Relaxed structures from a DFT study of these cases:
- MoO2Cl2 adsorbed on a full inhibitor layer of ethanethiol (bound by EtSH → C2H5S* + ½ H2; 5.0 per nm²) on bare TiN(100)
- the reaction MoO2Cl2 → MoO2Cl* + Cl* at a full inhibitor layer of ethanethiol (bound by EtSH → C2H5S* + ½ H2; 5.0 per nm²) on bare TiN(100)
- the reaction [C2H5S]* + MoO2Cl2 → Cl* + [C2H5S]MoO2Cl at a full inhibitor layer of ethanethiol (bound by EtSH → C2H5S* + ½ H2; 5.0 per nm²) on bare TiN(100)
- MoO2Cl2 adsorbed on a full inhibitor layer of ethanethiol (bound by EtSH → C2H5S* + ½ H2; 5.0 per nm²), less one molecule per cell, on bare TiN(100)
- the reaction MoO2Cl2 → MoO2Cl* + Cl* at a full inhibitor layer of ethanethiol (bound by EtSH → C2H5S* + ½ H2; 5.0 per nm²), less one molecule per cell, on bare TiN(100)

They can include metastable forms and reference structures, such as a clean host or a free molecule. Learned potentials proposed many of the starting structures, and made any amorphous part.

A slab (C18Cl2H45MoN80O2S9Ti80), relaxed in r2SCAN+rVV10 with the first 80 atoms held:
237
Lattice="13.3585 0 0 0 13.3585 0 0 0 30" pbc="T T F"
N 0 0 6
N 6.679 0 6
Ti 4.676 0.668 6
Ti 11.355 0.668 6
N 2.672 1.336 6
N 9.351 1.336 6
Ti 0.668 2.004 6
Ti 7.347 2.004 6
N 5.343 2.672 6
N 12.023 2.672 6
Ti 3.34 3.34 6
Ti 10.019 3.34 6
N 1.336 4.008 6
N 8.015 4.008 6
Ti 6.011 4.676 6
Ti 12.691 4.676 6
N 4.008 5.343 6
N 10.687 5.343 6
Ti 2.004 6.011 6
Ti 8.683 6.011 6
N 0 6.679 6
N 6.679 6.679 6
Ti 4.676 7.347 6
Ti 11.355 7.347 6
N 2.672 8.015 6
N 9.351 8.015 6
Ti 0.668 8.683 6
Ti 7.347 8.683 6
N 5.343 9.351 6
N 12.023 9.351 6
Ti 3.34 10.019 6
Ti 10.019 10.019 6
N 1.336 10.687 6
N 8.015 10.687 6
Ti 6.011 11.355 6
Ti 12.691 11.355 6
N 4.008 12.023 6
N 10.687 12.023 6
Ti 2.004 12.691 6
Ti 8.683 12.691 6
Ti 0 0 8.112
Ti 6.679 0 8.112
N 4.676 0.668 8.112
N 11.355 0.668 8.112
Ti 2.672 1.336 8.112
Ti 9.351 1.336 8.112
N 0.668 2.004 8.112
N 7.347 2.004 8.112
Ti 5.343 2.672 8.112
Ti 12.023 2.672 8.112
N 3.34 3.34 8.112
N 10.019 3.34 8.112
Ti 1.336 4.008 8.112
Ti 8.015 4.008 8.112
N 6.011 4.676 8.112
N 12.691 4.676 8.112
Ti 4.008 5.343 8.112
Ti 10.687 5.343 8.112
N 2.004 6.011 8.112
N 8.683 6.011 8.112
Ti 0 6.679 8.112
Ti 6.679 6.679 8.112
N 4.676 7.347 8.112
N 11.355 7.347 8.112
Ti 2.672 8.015 8.112
Ti 9.351 8.015 8.112
N 0.668 8.683 8.112
N 7.347 8.683 8.112
Ti 5.343 9.351 8.112
Ti 12.023 9.351 8.112
N 3.34 10.019 8.112
N 10.019 10.019 8.112
Ti 1.336 10.687 8.112
Ti 8.015 10.687 8.112
N 6.011 11.355 8.112
N 12.691 11.355 8.112
Ti 4.008 12.023 8.112
Ti 10.687 12.023 8.112
N 2.004 12.691 8.112
N 8.683 12.691 8.112
N 0.003 0.007 10.229
Ti 11.323 0.639 10.212
Ti 4.681 0.683 10.226
N 2.673 1.339 10.235
Ti 7.346 1.998 10.246
Ti 0.679 2.052 10.203
N 12.021 2.674 10.245
Ti 3.358 3.336 10.224
Ti 10.029 3.355 10.238
N 1.342 4.011 10.246
Ti 6.024 4.668 10.229
Ti 12.695 4.702 10.227
N 4.01 5.34 10.246
Ti 1.99 5.995 10.227
Ti 8.675 6.009 10.239
Ti 4.679 7.333 10.236
Ti 0.669 8.703 10.237
Ti 7.354 8.676 10.222
N 5.343 9.342 10.249
Ti 3.336 10.003 10.216
Ti 10.011 10.055 10.238
Ti 12.662 11.346 10.23
Ti 6.003 11.356 10.228
Ti 2.028 12.678 10.199
Ti 8.703 12.665 10.236
N 9.348 1.332 10.264
N 5.353 2.669 10.259
N 8.023 4.001 10.252
N 10.69 5.351 10.262
N 0.004 6.697 10.275
N 6.68 6.677 10.255
Ti 11.356 7.343 10.266
N 2.668 8.005 10.257
N 9.356 8.02 10.258
N 12.013 9.354 10.27
N 1.335 10.693 10.27
N 8.002 10.684 10.252
N 4.011 12.02 10.256
N 10.687 12.022 10.273
N 6.686 13.355 10.251
Ti 13.352 0.01 12.191
Ti 2.68 1.344 12.235
Ti 12.037 2.702 12.244
Ti 4.005 5.325 12.247
N 1.98 12.742 12.25
Ti 6.65 0.005 12.266
N 4.67 0.659 12.344
N 11.416 0.672 12.257
N 0.667 1.992 12.286
N 3.348 3.331 12.322
N 10.019 3.309 12.344
Ti 8.027 4 12.266
N 6.024 4.68 12.307
N 12.717 4.69 12.301
N 2.022 5.959 12.271
N 8.68 6.015 12.331
Ti 0.024 6.701 12.321
Ti 9.348 7.992 12.264
N 0.639 8.742 12.312
N 7.351 8.689 12.285
Ti 5.333 9.33 12.255
N 3.354 9.961 12.269
N 9.962 10.034 12.283
Ti 1.4 10.71 12.337
N 5.967 11.357 12.302
N 12.72 11.418 12.301
N 8.673 12.662 12.283
Ti 9.393 1.301 12.368
N 7.362 1.987 12.351
N 4.654 7.332 12.358
N 11.357 7.359 12.408
Ti 2.65 8.014 12.41
Ti 12.026 9.401 12.388
Ti 3.987 12.018 12.385
Ti 5.361 2.673 12.507
Ti 1.328 3.995 12.481
Ti 10.705 5.33 12.483
Ti 6.661 6.687 12.49
Ti 7.977 10.688 12.467
Ti 10.677 12.018 12.729
H 7.404 13.267 14.503
S 9.96 0.267 14.632
H 2.877 1.989 14.583
H 7.345 4.268 14.604
H 8.566 8.418 14.601
S 11.324 10.307 14.599
S 2.944 11.689 14.598
H 5.82 12.416 14.615
H 1.225 1.306 14.726
H 11.732 1.935 14.687
S 1.765 7.753 14.658
S 1.195 3.707 14.827
S 10.735 4.844 14.802
S 6.624 7.022 14.831
S 7.679 10.888 14.824
H 7.827 2.567 14.944
S 5.432 2.83 14.864
H 9.003 6.698 14.909
H 3.836 9.494 14.912
H 3.112 5.779 14.965
H 13.258 11.679 15.012
C 6.83 12.488 15.037
C 1.917 2.057 15.126
H 12.786 6.046 15.146
C 7.142 3.374 15.222
C 8.342 7.518 15.204
C 11.418 1.114 15.344
H 12.236 0.39 15.4
H 11.387 7.101 15.365
C 2.973 6.703 15.542
C 3.906 10.42 15.492
H 4.955 10.721 15.51
C 11.789 6.11 15.596
H 3.925 7.238 15.561
H 0.133 10.035 15.581
C 12.776 10.861 15.557
C 6.742 12.9 16.495
H 6.187 0.479 16.579
C 2.187 1.799 16.595
H 10.283 2.403 16.649
H 2.595 0.795 16.724
C 11.1 1.683 16.715
C 7.322 3.76 16.678
C 8.533 7.857 16.67
H 8.346 4.111 16.834
H 9.555 8.209 16.838
H 6.637 4.565 16.948
H 1.58 5.793 16.921
C 2.511 6.36 16.947
H 2.347 9.869 16.884
C 3.387 10.203 16.902
H 11.595 12.048 16.933
H 7.738 13.035 16.92
H 2.911 2.515 16.984
H 7.848 8.648 16.977
C 12.378 11.288 16.959
H 11.976 2.206 17.106
C 11.883 5.883 17.093
H 6.221 12.13 17.069
H 1.265 1.882 17.175
H 7.139 2.907 17.334
H 12.329 4.911 17.307
H 8.359 6.976 17.289
H 10.816 0.896 17.415
H 3.267 5.746 17.443
H 3.985 9.434 17.4
H 12.509 6.655 17.548
H 2.357 7.263 17.54
H 11.994 10.44 17.528
H 3.449 11.122 17.489
H 13.244 11.695 17.487
H 10.897 5.92 17.559
O 4.034 0.057 18.747
O 6.502 1.06 19.36
Mo 5.284 0.019 19.875
Cl 6.074 11.267 20.039
Cl 4.515 0.689 21.888

A slab (C18Cl2H45MoN80O2S9Ti80), relaxed in r2SCAN+rVV10 with the first 80 atoms held:
237
Lattice="13.3585 0 0 0 13.3585 0 0 0 30" pbc="T T F"
N 0 0 6
N 6.679 0 6
Ti 4.676 0.668 6
Ti 11.355 0.668 6
N 2.672 1.336 6
N 9.351 1.336 6
Ti 0.668 2.004 6
Ti 7.347 2.004 6
N 5.343 2.672 6
N 12.023 2.672 6
Ti 3.34 3.34 6
Ti 10.019 3.34 6
N 1.336 4.008 6
N 8.015 4.008 6
Ti 6.011 4.676 6
Ti 12.691 4.676 6
N 4.008 5.343 6
N 10.687 5.343 6
Ti 2.004 6.011 6
Ti 8.683 6.011 6
N 0 6.679 6
N 6.679 6.679 6
Ti 4.676 7.347 6
Ti 11.355 7.347 6
N 2.672 8.015 6
N 9.351 8.015 6
Ti 0.668 8.683 6
Ti 7.347 8.683 6
N 5.343 9.351 6
N 12.023 9.351 6
Ti 3.34 10.019 6
Ti 10.019 10.019 6
N 1.336 10.687 6
N 8.015 10.687 6
Ti 6.011 11.355 6
Ti 12.691 11.355 6
N 4.008 12.023 6
N 10.687 12.023 6
Ti 2.004 12.691 6
Ti 8.683 12.691 6
Ti 0 0 8.112
Ti 6.679 0 8.112
N 4.676 0.668 8.112
N 11.355 0.668 8.112
Ti 2.672 1.336 8.112
Ti 9.351 1.336 8.112
N 0.668 2.004 8.112
N 7.347 2.004 8.112
Ti 5.343 2.672 8.112
Ti 12.023 2.672 8.112
N 3.34 3.34 8.112
N 10.019 3.34 8.112
Ti 1.336 4.008 8.112
Ti 8.015 4.008 8.112
N 6.011 4.676 8.112
N 12.691 4.676 8.112
Ti 4.008 5.343 8.112
Ti 10.687 5.343 8.112
N 2.004 6.011 8.112
N 8.683 6.011 8.112
Ti 0 6.679 8.112
Ti 6.679 6.679 8.112
N 4.676 7.347 8.112
N 11.355 7.347 8.112
Ti 2.672 8.015 8.112
Ti 9.351 8.015 8.112
N 0.668 8.683 8.112
N 7.347 8.683 8.112
Ti 5.343 9.351 8.112
Ti 12.023 9.351 8.112
N 3.34 10.019 8.112
N 10.019 10.019 8.112
Ti 1.336 10.687 8.112
Ti 8.015 10.687 8.112
N 6.011 11.355 8.112
N 12.691 11.355 8.112
Ti 4.008 12.023 8.112
Ti 10.687 12.023 8.112
N 2.004 12.691 8.112
N 8.683 12.691 8.112
N 0.002 0.006 10.229
Ti 11.324 0.643 10.214
Ti 4.683 0.682 10.225
N 2.674 1.339 10.233
Ti 0.678 2.048 10.199
Ti 7.347 2 10.247
Ti 3.356 3.336 10.228
Ti 10.032 3.357 10.241
N 1.341 4.01 10.249
Ti 6.025 4.665 10.228
Ti 12.696 4.705 10.229
N 4.01 5.339 10.245
Ti 1.988 5.994 10.226
Ti 8.675 6.007 10.241
Ti 4.68 7.332 10.232
Ti 0.664 8.705 10.235
Ti 7.353 8.677 10.22
N 5.343 9.341 10.249
Ti 3.337 10.003 10.215
Ti 10.012 10.054 10.236
N 8.001 10.683 10.25
Ti 12.663 11.345 10.229
Ti 6.002 11.355 10.226
Ti 2.027 12.678 10.197
Ti 8.701 12.664 10.236
N 6.686 13.355 10.25
N 9.349 1.333 10.265
N 5.352 2.668 10.261
N 12.023 2.676 10.251
N 8.025 4.001 10.252
N 10.69 5.352 10.263
N 0.006 6.698 10.281
N 6.68 6.676 10.254
Ti 11.362 7.341 10.266
N 2.666 8.004 10.257
N 9.358 8.018 10.258
N 12.011 9.355 10.27
N 1.336 10.694 10.269
N 4.01 12.019 10.257
N 10.687 12.023 10.275
Ti 13.352 0.008 12.191
Ti 2.682 1.346 12.231
Ti 4.006 5.321 12.244
N 1.981 12.744 12.242
Ti 6.649 0.001 12.264
N 11.419 0.674 12.265
N 0.675 1.981 12.268
N 7.366 1.986 12.344
Ti 12.044 2.702 12.257
N 3.343 3.332 12.348
Ti 8.029 4.002 12.27
N 6.023 4.677 12.304
N 12.715 4.698 12.302
N 2.028 5.951 12.266
N 8.675 6.019 12.336
Ti 9.348 7.992 12.258
N 7.355 8.684 12.284
N 0.635 8.755 12.294
Ti 5.333 9.328 12.258
N 3.356 9.956 12.272
N 9.96 10.031 12.279
Ti 1.404 10.711 12.348
N 5.965 11.357 12.299
N 12.723 11.418 12.301
N 8.667 12.656 12.28
N 4.67 0.658 12.351
Ti 9.391 1.306 12.367
N 10.023 3.311 12.35
Ti 0.037 6.708 12.351
N 4.649 7.33 12.352
N 11.357 7.362 12.413
Ti 2.653 8.012 12.388
Ti 12.022 9.403 12.388
Ti 3.988 12.017 12.379
Ti 5.364 2.668 12.504
Ti 1.322 3.997 12.47
Ti 10.709 5.337 12.493
Ti 6.656 6.689 12.482
Ti 7.974 10.68 12.467
Ti 10.67 12.021 12.717
H 1.819 1.451 14.471
H 7.358 13.205 14.464
S 9.898 0.246 14.61
H 7.34 4.336 14.553
S 1.612 7.709 14.592
S 11.302 10.318 14.593
S 2.869 11.664 14.573
H 8.538 8.311 14.685
H 5.777 12.371 14.68
H 11.671 1.905 14.751
S 0.909 3.663 14.796
S 10.691 4.861 14.807
S 6.5 7.045 14.818
S 7.635 10.833 14.817
H 7.913 2.655 14.878
S 5.508 2.81 14.868
H 3.763 9.468 14.91
H 2.866 5.693 14.997
C 6.808 12.441 15.046
H 8.845 6.593 15.085
H 13.207 11.718 15.052
C 7.201 3.432 15.174
C 1.936 2.226 15.254
H 2.982 2.539 15.276
H 12.652 6.162 15.289
C 8.211 7.456 15.305
C 11.311 1.093 15.394
H 11.192 7.137 15.446
H 12.12 0.365 15.496
C 2.736 6.633 15.549
C 3.792 10.39 15.501
H 3.704 7.137 15.597
H 0.109 10.065 15.579
H 4.835 10.702 15.574
C 12.737 10.878 15.572
C 11.631 6.163 15.681
H 0.502 1.24 16.542
C 6.818 12.892 16.493
H 6.326 0.506 16.564
C 1.525 1.617 16.581
H 10.096 2.38 16.626
C 7.41 3.831 16.623
C 10.913 1.667 16.742
H 8.419 4.235 16.742
H 2.191 0.787 16.829
C 8.304 7.847 16.768
H 2.17 9.817 16.809
H 6.691 4.596 16.916
H 1.265 5.785 16.886
C 2.196 6.35 16.939
C 3.203 10.16 16.881
H 7.84 12.986 16.861
H 9.329 8.144 17.007
H 7.647 8.689 16.987
C 12.325 11.26 16.983
H 11.534 12.012 16.975
H 6.278 12.185 17.125
H 11.759 2.2 17.182
C 11.641 5.903 17.176
H 7.3 2.969 17.284
H 10.594 0.882 17.429
H 1.582 2.361 17.377
H 12.117 4.945 17.395
H 8.027 7.007 17.407
H 3.782 9.394 17.405
H 2.92 5.758 17.504
H 2.015 7.278 17.484
H 11.947 10.392 17.525
H 3.231 11.076 17.474
H 13.184 11.661 17.529
H 10.627 5.881 17.58
H 12.199 6.69 17.69
O 4.102 0.125 18.416
Cl 4.163 3.371 18.505
O 6.473 1.224 19.225
Mo 4.798 1.364 19.323
Cl 4.139 1.188 21.475

A slab (C18H45N80S9Ti80), relaxed in r2SCAN+rVV10 with the first 80 atoms held:
232
Lattice="13.3585 0 0 0 13.3585 0 0 0 25" pbc="T T F"
N 0 0 6
N 6.679 0 6
Ti 4.676 0.668 6
Ti 11.355 0.668 6
N 2.672 1.336 6
N 9.351 1.336 6
Ti 0.668 2.004 6
Ti 7.347 2.004 6
N 5.343 2.672 6
N 12.023 2.672 6
Ti 3.34 3.34 6
Ti 10.019 3.34 6
N 1.336 4.008 6
N 8.015 4.008 6
Ti 6.011 4.676 6
Ti 12.691 4.676 6
N 4.008 5.343 6
N 10.687 5.343 6
Ti 2.004 6.011 6
Ti 8.683 6.011 6
N 0 6.679 6
N 6.679 6.679 6
Ti 4.676 7.347 6
Ti 11.355 7.347 6
N 2.672 8.015 6
N 9.351 8.015 6
Ti 0.668 8.683 6
Ti 7.347 8.683 6
N 5.343 9.351 6
N 12.023 9.351 6
Ti 3.34 10.019 6
Ti 10.019 10.019 6
N 1.336 10.687 6
N 8.015 10.687 6
Ti 6.011 11.355 6
Ti 12.691 11.355 6
N 4.008 12.023 6
N 10.687 12.023 6
Ti 2.004 12.691 6
Ti 8.683 12.691 6
Ti 0 0 8.112
Ti 6.679 0 8.112
N 4.676 0.668 8.112
N 11.355 0.668 8.112
Ti 2.672 1.336 8.112
Ti 9.351 1.336 8.112
N 0.668 2.004 8.112
N 7.347 2.004 8.112
Ti 5.343 2.672 8.112
Ti 12.023 2.672 8.112
N 3.34 3.34 8.112
N 10.019 3.34 8.112
Ti 1.336 4.008 8.112
Ti 8.015 4.008 8.112
N 6.011 4.676 8.112
N 12.691 4.676 8.112
Ti 4.008 5.343 8.112
Ti 10.687 5.343 8.112
N 2.004 6.011 8.112
N 8.683 6.011 8.112
Ti 0 6.679 8.112
Ti 6.679 6.679 8.112
N 4.676 7.347 8.112
N 11.355 7.347 8.112
Ti 2.672 8.015 8.112
Ti 9.351 8.015 8.112
N 0.668 8.683 8.112
N 7.347 8.683 8.112
Ti 5.343 9.351 8.112
Ti 12.023 9.351 8.112
N 3.34 10.019 8.112
N 10.019 10.019 8.112
Ti 1.336 10.687 8.112
Ti 8.015 10.687 8.112
N 6.011 11.355 8.112
N 12.691 11.355 8.112
Ti 4.008 12.023 8.112
Ti 10.687 12.023 8.112
N 2.004 12.691 8.112
N 8.683 12.691 8.112
N 0.002 0.007 10.229
Ti 11.323 0.64 10.211
Ti 4.681 0.682 10.226
N 2.673 1.338 10.234
Ti 7.346 1.999 10.246
Ti 0.679 2.051 10.203
N 12.022 2.674 10.244
Ti 3.356 3.337 10.225
Ti 10.029 3.356 10.238
N 1.341 4.011 10.248
Ti 6.024 4.668 10.229
Ti 12.695 4.702 10.227
N 4.01 5.34 10.245
Ti 1.99 5.994 10.228
Ti 8.675 6.008 10.239
Ti 4.679 7.333 10.236
Ti 0.668 8.703 10.238
Ti 7.354 8.677 10.222
N 5.343 9.342 10.248
Ti 3.336 10.004 10.214
Ti 10.011 10.055 10.238
Ti 12.662 11.345 10.231
Ti 6.003 11.356 10.228
Ti 2.028 12.678 10.199
Ti 8.702 12.665 10.237
N 9.348 1.332 10.264
N 5.352 2.67 10.259
N 8.023 4.001 10.251
N 10.69 5.351 10.262
N 0.004 6.696 10.275
N 6.679 6.677 10.255
Ti 11.358 7.342 10.265
N 2.667 8.005 10.256
N 9.357 8.02 10.258
N 12.013 9.354 10.269
N 1.334 10.693 10.269
N 8.002 10.684 10.252
N 4.011 12.02 10.256
N 10.687 12.022 10.274
N 6.685 13.355 10.25
Ti 13.351 0.01 12.191
Ti 2.681 1.343 12.233
Ti 12.036 2.703 12.243
Ti 4.006 5.326 12.246
Ti 6.648 0.005 12.264
N 4.669 0.659 12.347
N 11.415 0.672 12.256
N 0.667 1.991 12.287
N 3.347 3.332 12.323
N 10.02 3.309 12.345
Ti 8.028 4 12.266
N 6.024 4.68 12.306
N 12.717 4.689 12.303
N 2.023 5.956 12.272
N 8.68 6.016 12.331
Ti 0.027 6.7 12.324
Ti 9.348 7.993 12.262
N 0.638 8.743 12.312
N 7.351 8.688 12.286
Ti 5.332 9.33 12.254
N 3.353 9.962 12.27
N 9.961 10.034 12.283
Ti 1.4 10.71 12.334
N 5.966 11.358 12.305
N 12.72 11.418 12.301
N 1.98 12.742 12.251
N 8.671 12.662 12.284
Ti 9.393 1.301 12.366
N 7.362 1.987 12.35
N 4.654 7.333 12.36
N 11.356 7.359 12.408
Ti 2.65 8.014 12.405
Ti 12.024 9.398 12.386
Ti 3.987 12.019 12.382
Ti 5.36 2.673 12.499
Ti 1.327 3.992 12.48
Ti 10.705 5.331 12.481
Ti 6.659 6.688 12.486
Ti 7.976 10.689 12.468
Ti 10.676 12.019 12.724
H 7.392 13.261 14.505
S 9.96 0.269 14.633
H 2.874 2.002 14.583
H 7.338 4.284 14.585
H 8.566 8.409 14.611
S 11.321 10.305 14.597
S 2.94 11.684 14.601
H 5.811 12.414 14.646
H 1.238 1.292 14.746
H 11.719 1.95 14.68
S 1.756 7.739 14.653
S 1.161 3.692 14.836
S 10.735 4.849 14.805
S 6.62 7.016 14.833
S 7.674 10.885 14.83
H 7.837 2.586 14.925
S 5.438 2.833 14.865
H 3.095 5.758 14.947
H 8.998 6.692 14.932
H 3.831 9.485 14.894
H 13.263 11.665 15.009
C 1.919 2.059 15.134
H 12.781 6.058 15.145
C 6.827 12.485 15.052
C 7.147 3.388 15.205
C 8.334 7.514 15.216
C 11.418 1.123 15.335
H 12.243 0.406 15.379
H 11.38 7.108 15.365
C 2.964 6.682 15.526
H 3.92 7.212 15.538
C 3.895 10.404 15.486
H 4.944 10.704 15.519
C 11.784 6.118 15.595
H 0.124 10.022 15.586
C 12.773 10.853 15.556
C 6.769 12.904 16.51
H 6.224 0.489 16.595
C 2.208 1.812 16.604
H 2.633 0.813 16.728
C 11.113 1.686 16.711
H 10.285 2.394 16.657
C 7.341 3.784 16.657
C 8.511 7.862 16.683
H 8.363 4.143 16.801
H 2.322 9.825 16.848
H 6.651 4.585 16.929
H 1.578 5.778 16.913
C 2.513 6.338 16.933
H 9.534 8.207 16.86
C 3.358 10.166 16.885
H 11.599 12.055 16.922
H 7.776 13.032 16.91
H 2.92 2.545 16.982
H 7.828 8.66 16.976
C 12.375 11.289 16.955
H 11.988 2.222 17.089
C 11.882 5.894 17.093
H 6.253 12.146 17.105
H 1.29 1.88 17.191
H 7.171 2.932 17.316
H 12.331 4.923 17.307
H 8.322 6.987 17.307
H 10.852 0.894 17.414
H 3.269 5.718 17.422
H 3.954 9.397 17.384
H 12.505 6.669 17.547
H 2.369 7.241 17.529
H 11.981 10.446 17.525
H 3.404 11.078 17.483
H 13.242 11.689 17.486
H 10.895 5.928 17.559

A slab (C18Cl2H45MoN80O2S9Ti80), relaxed in r2SCAN+rVV10 with the first 80 atoms held:
237
Lattice="13.3585 0 0 0 13.3585 0 0 0 30" pbc="T T F"
N 0 0 6
N 6.679 0 6
Ti 4.676 0.668 6
Ti 11.355 0.668 6
N 2.672 1.336 6
N 9.351 1.336 6
Ti 0.668 2.004 6
Ti 7.347 2.004 6
N 5.343 2.672 6
N 12.023 2.672 6
Ti 3.34 3.34 6
Ti 10.019 3.34 6
N 1.336 4.008 6
N 8.015 4.008 6
Ti 6.011 4.676 6
Ti 12.691 4.676 6
N 4.008 5.343 6
N 10.687 5.343 6
Ti 2.004 6.011 6
Ti 8.683 6.011 6
N 0 6.679 6
N 6.679 6.679 6
Ti 4.676 7.347 6
Ti 11.355 7.347 6
N 2.672 8.015 6
N 9.351 8.015 6
Ti 0.668 8.683 6
Ti 7.347 8.683 6
N 5.343 9.351 6
N 12.023 9.351 6
Ti 3.34 10.019 6
Ti 10.019 10.019 6
N 1.336 10.687 6
N 8.015 10.687 6
Ti 6.011 11.355 6
Ti 12.691 11.355 6
N 4.008 12.023 6
N 10.687 12.023 6
Ti 2.004 12.691 6
Ti 8.683 12.691 6
Ti 0 0 8.112
Ti 6.679 0 8.112
N 4.676 0.668 8.112
N 11.355 0.668 8.112
Ti 2.672 1.336 8.112
Ti 9.351 1.336 8.112
N 0.668 2.004 8.112
N 7.347 2.004 8.112
Ti 5.343 2.672 8.112
Ti 12.023 2.672 8.112
N 3.34 3.34 8.112
N 10.019 3.34 8.112
Ti 1.336 4.008 8.112
Ti 8.015 4.008 8.112
N 6.011 4.676 8.112
N 12.691 4.676 8.112
Ti 4.008 5.343 8.112
Ti 10.687 5.343 8.112
N 2.004 6.011 8.112
N 8.683 6.011 8.112
Ti 0 6.679 8.112
Ti 6.679 6.679 8.112
N 4.676 7.347 8.112
N 11.355 7.347 8.112
Ti 2.672 8.015 8.112
Ti 9.351 8.015 8.112
N 0.668 8.683 8.112
N 7.347 8.683 8.112
Ti 5.343 9.351 8.112
Ti 12.023 9.351 8.112
N 3.34 10.019 8.112
N 10.019 10.019 8.112
Ti 1.336 10.687 8.112
Ti 8.015 10.687 8.112
N 6.011 11.355 8.112
N 12.691 11.355 8.112
Ti 4.008 12.023 8.112
Ti 10.687 12.023 8.112
N 2.004 12.691 8.112
N 8.683 12.691 8.112
N 0.006 0.003 10.241
N 6.682 0 10.25
Ti 11.352 0.641 10.23
Ti 4.659 0.69 10.223
N 2.678 1.337 10.249
Ti 0.698 2.009 10.22
Ti 7.346 2.002 10.237
Ti 3.336 3.317 10.234
Ti 10.025 3.353 10.242
N 8.02 4.003 10.249
Ti 6.018 4.671 10.227
Ti 12.697 4.688 10.226
Ti 2 6.008 10.228
Ti 8.677 6.006 10.234
Ti 4.671 7.343 10.229
Ti 0.663 8.683 10.233
Ti 7.349 8.68 10.218
N 5.343 9.346 10.246
Ti 3.336 9.996 10.223
Ti 10.014 10.057 10.233
N 1.329 10.692 10.25
N 8.007 10.687 10.245
Ti 6.018 11.354 10.223
Ti 12.66 11.366 10.23
Ti 2.014 12.713 10.216
Ti 8.717 12.672 10.229
N 9.356 1.334 10.261
N 5.348 2.675 10.259
N 12.029 2.669 10.26
N 1.339 4.007 10.258
N 4.006 5.333 10.253
N 10.687 5.347 10.256
N 6.677 6.68 10.251
N 13.357 6.685 10.254
Ti 11.35 7.337 10.252
N 2.665 8.007 10.252
N 9.353 8.022 10.253
N 12.014 9.354 10.268
N 4.009 12.018 10.254
N 10.69 12.025 10.277
Ti 1.351 10.677 12.247
Ti 6.659 0.004 12.255
N 4.706 0.654 12.305
N 11.414 0.672 12.264
N 0.679 1.999 12.251
N 7.366 1.989 12.338
Ti 12.039 2.694 12.264
N 3.336 3.353 12.35
Ti 8.026 4.007 12.267
N 6.024 4.692 12.298
N 12.693 4.689 12.284
Ti 4.004 5.339 12.253
N 2.006 5.979 12.285
N 8.666 6.026 12.321
Ti 0.005 6.694 12.274
N 4.654 7.338 12.327
Ti 9.34 8.002 12.253
N 0.638 8.712 12.347
N 7.357 8.697 12.277
Ti 5.34 9.332 12.258
N 3.338 9.992 12.312
N 9.965 10.039 12.273
N 5.98 11.359 12.295
N 12.713 11.394 12.285
Ti 4.002 11.992 12.316
N 2.004 12.673 12.259
N 8.68 12.66 12.27
Ti 0.016 0.002 12.351
Ti 9.373 1.305 12.382
N 10.022 3.316 12.366
N 11.348 7.36 12.388
Ti 12.008 9.377 12.389
Ti 2.692 1.341 12.503
Ti 5.367 2.681 12.484
Ti 1.325 3.997 12.481
Ti 10.695 5.344 12.494
Ti 6.664 6.691 12.468
Ti 2.65 8.013 12.461
Ti 7.982 10.697 12.47
Ti 10.706 12.021 12.737
O 2.779 1.13 14.296
H 7.324 13.275 14.441
H 7.345 4.363 14.545
S 9.762 0.362 14.62
S 11.242 10.25 14.591
Cl 0.081 0.101 14.742
H 4.12 6.272 14.692
H 8.52 8.445 14.659
H 5.77 12.408 14.721
S 5.459 2.886 14.836
S 0.577 3.968 14.777
S 10.623 5.062 14.817
S 6.527 7.111 14.798
S 2.24 7.797 14.789
S 7.674 10.916 14.818
H 7.85 2.66 14.864
S 3.24 11.658 14.861
H 11.635 1.871 14.954
C 6.809 12.507 15.048
H 8.873 6.738 15.072
C 7.163 3.46 15.158
H 2.594 5.479 15.16
C 3.227 6.354 15.323
H 12.555 6.396 15.319
C 8.215 7.586 15.282
H 4.176 9.56 15.334
H 0.161 10.757 15.258
C 10.729 1.624 15.514
H 10.104 2.517 15.52
H 11.069 7.348 15.461
C 11.527 6.384 15.694
H 2.664 3.253 15.802
C 12.579 10.59 15.788
Mo 2.552 0.269 15.941
C 4.143 10.477 15.929
H 5.159 10.852 16.039
H 1.285 2.137 16.083
C 1.608 3.198 16.069
H 13.085 8.556 16.329
H 12.318 11.526 16.279
C 6.879 12.984 16.488
H 6.363 0.584 16.579
C 7.372 3.842 16.613
C 8.284 7.985 16.744
O 3.868 0.749 16.843
H 8.402 4.177 16.759
C 3.669 6.463 16.771
C 12.714 9.468 16.797
H 7.919 13.096 16.795
H 11.703 0.314 16.944
C 11.069 1.2 16.929
H 6.7 4.654 16.893
H 4.404 7.259 16.889
H 9.291 8.333 16.989
H 7.587 8.797 16.956
H 4.131 5.523 17.086
H 2.467 9.848 17.134
C 11.513 6.095 17.184
H 6.393 12.274 17.16
H 7.182 2.988 17.266
H 11.758 9.256 17.281
C 3.479 10.232 17.265
H 11.612 2.008 17.428
C 1.323 3.784 17.438
H 1.483 4.862 17.443
H 11.954 5.117 17.382
H 2.82 6.673 17.425
H 8.041 7.135 17.384
H 10.164 0.994 17.502
H 10.493 6.091 17.572
H 0.068 9.769 17.569
H 0.291 3.592 17.733
H 12.087 6.847 17.729
Cl 1.163 12.883 17.693
H 4.061 9.486 17.811
H 3.433 11.14 17.865
H 1.982 3.327 18.181
